Relaxed surfaces of Ba4Nb14O23 (Cmmm)

Miller indices refer to the conventional cell with roughly a = 12.5 Å, b = 20.8 Å, c = 4.1 Å. A slab's termination, or an adsorbate's site, needn't be the most stable one. Unless it was free, the lattice is the bulk crystal's, which may come from another functional.

A (010) slab with C added as an adsorbate (Ba8CNb28O46), relaxed in RPBE with the first 46 atoms held:
83
Lattice="8.3986 0 0 0 12.6447 0 0 0 24.359" pbc="T T F"
O 0 6.322 6.645
O 4.199 6.322 6.645
O 2.1 4.176 6.72
O 6.299 4.176 6.72
O 2.1 8.469 6.72
O 6.299 8.469 6.72
O 2.1 0 6.81
O 6.299 0 6.81
Nb 2.1 6.322 6.777
Nb 6.299 6.322 6.777
Ba 0 2.245 6.86
Ba 4.199 2.245 6.86
Ba 0 10.4 6.86
Ba 4.199 10.4 6.86
Nb 0 6.322 8.741
Nb 4.199 6.322 8.741
O 0 0 8.777
Nb 2.1 0 8.761
O 4.199 0 8.777
Nb 6.299 0 8.761
O 2.1 2.047 8.757
O 6.299 2.047 8.757
O 0 4.174 8.816
O 4.199 4.174 8.816
Nb 2.1 4.306 8.756
Nb 6.299 4.306 8.756
Nb 2.1 8.339 8.756
Nb 6.299 8.339 8.756
O 0 8.471 8.816
O 4.199 8.471 8.816
O 2.1 10.597 8.757
O 6.299 10.597 8.757
O 2.1 0 10.811
O 6.299 0 10.811
Ba 0 2.138 10.946
Ba 4.199 2.138 10.946
O 2.1 4.188 10.897
O 6.299 4.188 10.897
O 0 6.322 10.905
Nb 2.1 6.322 10.887
O 4.199 6.322 10.905
Nb 6.299 6.322 10.887
O 2.1 8.457 10.897
O 6.299 8.457 10.897
Ba 0 10.507 10.946
Ba 4.199 10.507 10.946
O 0.005 4.226 12.917
O 4.195 4.226 12.917
O 0.004 8.418 12.916
O 4.195 8.418 12.916
O 0.011 0.001 12.987
O 4.189 -0.001 12.986
Nb 6.299 0 13.149
O 6.299 2.128 13.1
Nb 2.1 4.36 13.057
Nb 6.299 4.352 13.053
Nb 4.202 6.322 13.09
Nb 8.396 6.322 13.09
Nb 2.1 8.285 13.058
Nb 6.299 8.293 13.053
O 6.3 10.517 13.101
Nb 2.1 0 13.202
O 2.1 2.128 13.158
O 2.099 10.517 13.159
Nb 4.218 0 15.042
Nb 8.38 0.001 15.042
Nb 2.099 2.05 15.141
Nb 6.299 1.997 15.095
O 2.1 4.218 15.12
O 6.299 4.203 15.08
Nb 2.1 6.323 15.066
Nb 6.299 6.322 15.054
O 2.099 8.426 15.119
O 6.299 8.442 15.08
Nb 2.099 10.598 15.142
Nb 6.299 10.649 15.096
O 4.2 6.322 15.156
O 8.397 6.322 15.156
C 2.1 0.001 15.576
O 4.221 1.999 15.552
O 8.379 2 15.551
O 4.219 10.647 15.552
O 8.378 10.647 15.553
